Relaxed surfaces of Ti3ZnO (Pm-3m)

Miller indices refer to the conventional cell with roughly a = 4.0 Å. A slab's termination, or an adsorbate's site, needn't be the most stable one. Unless it was free, the lattice is the bulk crystal's, which may come from another functional.

A (100) slab (4 O, 12 Ti and 4 Zn atoms, net moment 0.4 μB), relaxed in r2SCAN+rVV10 with the first 10 atoms held:
20
Lattice="4.1181 0 0 0 4.1181 0 0 0 28.7158" pbc="T T F"
O 2.059 2.059 11.341
Ti 2.059 0 11.427
Ti 0 2.059 11.427
Ti 2.059 2.059 13.347
Zn 0 0 13.383
O 2.059 2.059 15.333
Ti 2.059 0 15.418
Ti 0 2.059 15.418
Ti 2.059 2.059 17.338
Zn 0 0 17.374
O 2.059 2.059 7.205
Ti 2.059 0 7.602
Ti 0 2.059 7.602
Ti 2.059 2.059 9.347
Zn 0 0 9.418
O 2.059 2.059 19.34
Ti 2.059 0 19.421
Ti 0 2.059 19.421
Zn 0 0 21.193
Ti 2.059 2.059 21.409

A (111) slab (10 O, 30 Ti and 10 Zn atoms), relaxed in r2SCAN+rVV10 with the first 20 atoms held:
50
Lattice="5.8238 0 0 0 9.8813 0 0 0 25.28" pbc="T T F"
O 0 3.084 10.873
O 2.912 8.024 10.873
Ti 1.456 2.295 12.099
Ti 4.368 2.295 12.099
Ti 0 4.704 12.055
Zn 2.912 4.733 12.076
Ti 1.456 7.235 12.099
Ti 4.368 7.235 12.099
Ti 2.912 9.645 12.055
Zn 0 9.674 12.076
O 2.912 1.368 13.225
O 0 6.308 13.225
Zn 0 3.017 14.428
Ti 2.912 2.988 14.407
Ti 0 7.929 14.407
Zn 2.912 7.958 14.428
Ti 1.456 0.578 14.452
Ti 4.368 0.578 14.452
Ti 1.456 5.519 14.452
Ti 4.368 5.519 14.452
Ti 2.912 3.451 7.005
Ti 0 8.391 7.005
Zn 0 3.463 7.173
Zn 2.912 8.404 7.173
Ti 1.442 1.153 7.577
Ti 4.381 1.153 7.577
Ti 1.469 6.094 7.577
Ti 4.354 6.094 7.577
O 2.912 4.836 8.46
O 0 9.777 8.46
Ti 1.46 3.762 9.532
Ti 4.364 3.762 9.532
Ti 1.452 8.703 9.532
Ti 4.372 8.703 9.532
Ti 0 1.323 9.899
Zn 2.912 1.397 9.856
Zn 0 6.337 9.856
Ti 2.912 6.264 9.899
O 2.912 4.601 15.627
O 0 9.542 15.627
Zn 2.912 1.284 16.643
Zn 0 6.224 16.643
Ti 1.484 3.678 16.821
Ti 4.34 3.678 16.821
Ti 1.428 8.618 16.821
Ti 4.395 8.618 16.821
Ti 0 1.15 16.959
Ti 2.912 6.091 16.959
O 0 2.91 17.763
O 2.912 7.85 17.763

A (110) slab (8 O, 24 Ti and 8 Zn atoms, net moment 2.2 μB), relaxed in r2SCAN+rVV10:
40
Lattice="5.8238 0 0 0 7.9827 0 0 0 26.3477" pbc="T T F"
Ti 4.142 1.292 7.768
Ti 4.14 5.281 7.763
O 0.103 1.292 8.715
O 0.098 5.284 8.699
Ti 0.098 3.29 8.863
Ti 0.099 7.277 8.862
Zn 3.082 3.288 9.071
Zn 3.083 7.277 9.07
Ti 1.608 1.289 10.123
Ti 1.594 5.282 10.116
Ti 4.543 1.291 10.394
Ti 4.542 5.284 10.394
O 2.935 1.292 11.712
Zn 0.036 3.289 11.692
O 2.921 5.284 11.705
Zn 0.037 7.278 11.692
Ti 2.903 3.291 11.817
Ti 2.903 7.276 11.818
Ti 1.352 1.291 13.057
Ti 1.345 5.282 13.064
Ti 4.264 1.291 13.291
Ti 4.257 5.282 13.284
Ti 5.815 3.291 14.531
Ti 5.815 7.276 14.53
O 0.023 1.292 14.636
O 0.009 5.284 14.643
Zn 2.948 3.289 14.655
Zn 2.949 7.278 14.655
Ti 1.631 1.291 15.954
Ti 1.63 5.284 15.953
Ti 4.52 1.289 16.225
Ti 4.506 5.282 16.232
Zn 0.17 3.288 17.277
Zn 0.171 7.277 17.278
Ti 3.01 3.29 17.485
Ti 3.011 7.277 17.486
O 3.015 1.292 17.633
O 3.01 5.284 17.649
Ti 1.23 1.292 18.58
Ti 1.228 5.281 18.585

A (211) slab (14 O, 42 Ti and 14 Zn atoms), relaxed in r2SCAN+rVV10 with the first 24 atoms held:
70
Lattice="8.9823 0 0 -1.888 9.0127 0 0 0 26.3863" pbc="T T F"
Ti 4.412 1.865 11.547
Ti 6.119 4.104 11.515
Ti -1.023 6.371 11.547
Ti 0.684 8.611 11.515
O 7.884 4.474 12.347
O 2.448 8.98 12.347
Zn 1.66 2.229 12.367
Ti 3.468 4.49 12.383
Zn 5.207 6.736 12.367
Ti 7.015 8.996 12.383
Ti 6.119 0.341 13.188
Ti 7.959 2.608 13.219
Ti 0.684 4.847 13.188
Ti 2.524 7.115 13.219
O 7.884 0.711 14.02
Zn 5.207 2.972 14.039
O 2.448 5.217 14.02
Zn -0.228 7.479 14.039
Ti 3.468 0.727 14.055
Ti 7.015 5.233 14.055
Ti 0.684 1.084 14.86
Ti 2.524 3.351 14.892
Ti 4.231 5.59 14.86
Ti 6.071 7.858 14.892
Zn 8.666 0.152 7.592
Ti 1.784 2.098 7.566
Zn 3.231 4.659 7.592
Ti 5.331 6.604 7.566
Ti 6.065 0.467 8.278
Ti 7.779 2.703 8.264
Ti 0.63 4.973 8.278
Ti 2.344 7.209 8.264
Ti 5.184 3.055 8.89
Ti -0.251 7.561 8.89
O 0.69 3.031 8.993
O 4.237 7.537 8.993
Zn 3.479 0.739 9.135
Zn 7.026 5.246 9.135
Ti 0.77 1.142 9.868
Ti 2.521 3.333 9.852
Ti 4.317 5.648 9.868
Ti 6.068 7.839 9.852
Zn 7.038 1.496 10.688
Ti -0.119 3.706 10.741
O 4.327 3.733 10.662
Zn 1.603 6.002 10.688
O -1.108 8.24 10.662
Ti 3.428 8.213 10.741
Ti 6.889 1.522 15.608
Zn -0.199 3.688 15.644
Ti 1.454 6.028 15.608
Zn 3.348 8.194 15.645
O 2.508 1.417 15.748
O 6.055 5.924 15.748
Ti 4.346 1.779 16.606
Ti 6.102 3.975 16.573
Ti -1.09 6.285 16.606
Ti 0.667 8.481 16.573
Zn 3.408 4.424 17.199
Zn 6.955 8.931 17.199
Ti 1.771 2.017 17.509
O 6.105 2.136 17.515
Ti 5.319 6.523 17.509
O 0.67 6.643 17.515
Ti 6.317 0.132 17.913
Ti 8.068 2.359 17.923
Ti 0.882 4.638 17.913
Ti 2.632 6.866 17.923
O 0.664 2.967 18.829
O 4.212 7.473 18.829

A (100) slab (4 O, 12 Ti and 4 Zn atoms, net moment 0.3 μB), relaxed in r2SCAN+rVV10 with the first 10 atoms held:
20
Lattice="4.1181 0 0 0 4.1181 0 0 0 28.7451" pbc="T T F"
Ti 2.059 2.059 11.341
Zn 0 0 11.377
O 2.059 2.059 13.327
Ti 2.059 0 13.412
Ti 0 2.059 13.412
Ti 2.059 2.059 15.333
Zn 0 0 15.369
O 2.059 2.059 17.318
Ti 2.059 0 17.404
Ti 0 2.059 17.404
Ti 2.059 2.059 7.33
Zn 0 0 7.558
Ti 2.059 0 9.355
Ti 0 2.059 9.355
O 2.059 2.059 9.359
Zn 0 0 19.325
Ti 2.059 2.059 19.356
Ti 2.059 0 21.131
Ti 0 2.059 21.131
O 2.059 2.059 21.505

A (211) slab (14 O, 42 Ti and 14 Zn atoms), relaxed in r2SCAN+rVV10 with the first 30 atoms held:
70
Lattice="8.9823 0 0 -1.888 9.0127 0 0 0 25.6011" pbc="T T F"
Ti 6.119 0.341 10.694
Ti 7.959 2.608 10.726
Ti 0.684 4.847 10.694
Ti 2.524 7.115 10.726
O 7.884 0.711 11.526
Zn 5.207 2.972 11.546
O 2.448 5.217 11.526
Zn -0.228 7.479 11.546
Ti 3.468 0.727 11.562
Ti 7.015 5.233 11.562
Ti 0.684 1.084 12.367
Ti 2.524 3.351 12.398
Ti 4.231 5.59 12.367
Ti 6.071 7.858 12.398
O 2.448 1.454 13.199
Ti 7.015 1.47 13.234
Zn -0.228 3.715 13.218
Ti 1.58 5.976 13.234
O 5.996 5.96 13.199
Zn 3.319 8.222 13.218
Ti 4.231 1.827 14.039
Ti -1.204 6.333 14.039
Ti 6.071 4.094 14.07
Ti 0.636 8.601 14.07
Ti 1.58 2.213 14.907
O 5.996 2.197 14.871
Zn 3.319 4.459 14.89
O 0.56 6.703 14.871
Ti 5.127 6.719 14.907
Zn 6.866 8.965 14.89
Ti 0.625 1.287 7.697
Ti 2.332 3.529 7.699
Ti 4.173 5.793 7.697
Ti 5.879 8.036 7.699
O 4.298 3.748 8.039
O -1.137 8.254 8.039
Ti -0.379 3.902 8.07
Ti 3.168 8.409 8.07
Zn 6.972 1.524 8.342
Zn 1.537 6.031 8.342
Ti 4.24 1.937 9.039
Ti 6.015 4.122 9.026
Ti -1.195 6.444 9.039
Ti 0.58 8.629 9.026
O 7.86 4.491 9.835
O 2.424 8.997 9.835
Ti 3.474 4.446 9.919
Ti 7.021 8.952 9.919
Zn 1.625 2.242 9.972
Zn 5.173 6.748 9.972
Ti 6.004 0.312 15.75
Ti 7.793 2.598 15.751
Ti 0.568 4.818 15.75
Ti 2.358 7.104 15.751
Zn 3.31 0.713 16.453
Zn 6.857 5.22 16.453
O 0.663 2.905 16.567
Ti 5.128 2.886 16.638
Ti -0.307 7.392 16.638
O 4.21 7.412 16.567
Ti 0.664 1.063 17.479
Ti 4.211 5.569 17.479
Ti 2.383 3.258 17.557
Ti 5.93 7.764 17.557
Zn 7.017 1.35 17.984
Zn 1.582 5.856 17.984
O 4.172 3.749 18.068
Ti -0.389 3.783 18.071
O -1.263 8.255 18.068
Ti 3.158 8.29 18.071

A (221) slab (8 O, 24 Ti and 8 Zn atoms, net moment 0.9 μB), relaxed in r2SCAN+rVV10 with the first 15 atoms held:
40
Lattice="5.8238 0 0 2.9119 8.4972 0 0 0 25.6424" pbc="T T F"
O 5.824 8.334 11.424
Ti 1.456 4.165 11.453
Ti 4.368 4.165 11.453
Ti 2.912 1.721 12.111
Zn 5.824 1.755 12.124
O 2.912 3.586 12.792
Ti 4.368 7.915 12.821
Ti 7.28 7.915 12.821
Ti 2.912 5.47 13.479
Zn 5.824 5.504 13.492
Ti 1.456 3.167 14.189
Ti 4.368 3.167 14.189
O 2.912 7.336 14.16
Ti 5.824 0.723 14.847
Zn 2.912 0.757 14.859
Ti 1.714 1.26 7.745
Ti 2.705 7.333 8.175
Zn 5.629 7.263 8.16
Ti 7.111 4.878 8.53
O 5.737 0.82 8.551
Ti 4.156 5.006 8.812
Ti 5.711 2.618 9.4
Zn 2.848 2.731 9.549
Ti 4.244 0.347 9.919
O 5.809 4.533 10.04
Ti 1.327 0.284 10.106
Ti 5.822 6.44 10.738
Zn 2.858 6.465 10.785
O 5.81 2.638 15.549
Ti 7.2 6.938 15.533
Ti 4.281 6.924 15.707
Zn 2.881 4.498 16.076
Ti 5.724 4.56 16.22
Ti 4.303 2.212 16.904
Ti 1.337 2.248 17.009
O 5.778 6.353 17.041
Zn 8.64 8.382 17.426
Ti 5.768 8.225 17.705
Ti 7.533 5.956 17.938
O 2.845 1.623 18.015

A (221) slab (8 O, 24 Ti and 8 Zn atoms, net moment 0.3 μB), relaxed in r2SCAN+rVV10 with the first 15 atoms held:
40
Lattice="5.8238 0 0 2.9119 8.4972 0 0 0 24.9743" pbc="T T F"
Zn 2.912 6.502 10.785
Ti 5.824 6.468 10.773
Ti 1.456 4.165 11.483
Ti 4.368 4.165 11.483
O 5.824 8.334 11.453
Ti 2.912 1.721 12.141
Zn 5.824 1.755 12.153
O 2.912 3.586 12.821
Ti 4.368 7.915 12.85
Ti 7.28 7.915 12.85
Ti 2.912 5.47 13.509
Zn 5.824 5.504 13.521
Ti 1.456 3.167 14.218
Ti 4.368 3.167 14.218
O 2.912 7.336 14.189
Ti 1.473 1.399 7.492
Ti 4.351 1.399 7.492
O 2.912 5.587 7.561
Ti 2.912 7.48 7.927
Zn 5.824 7.488 8.143
Ti 4.397 4.991 8.628
Ti 7.251 4.991 8.628
O 5.824 0.818 8.752
Zn 2.912 2.7 9.504
Ti 5.824 2.66 9.556
Ti 1.453 0.297 10.097
Ti 4.371 0.297 10.097
O 5.824 4.591 10.052
Ti 5.824 0.79 14.773
Zn 2.912 0.741 14.871
O 5.824 2.662 15.59
Ti 4.346 6.853 15.609
Ti 7.302 6.853 15.609
Zn 2.912 4.489 16.167
Ti 5.824 4.494 16.412
Ti 1.546 2.144 16.873
Ti 4.278 2.144 16.873
O 5.824 6.352 16.921
Zn 2.912 8.409 17.38
Ti 5.824 8.223 17.527
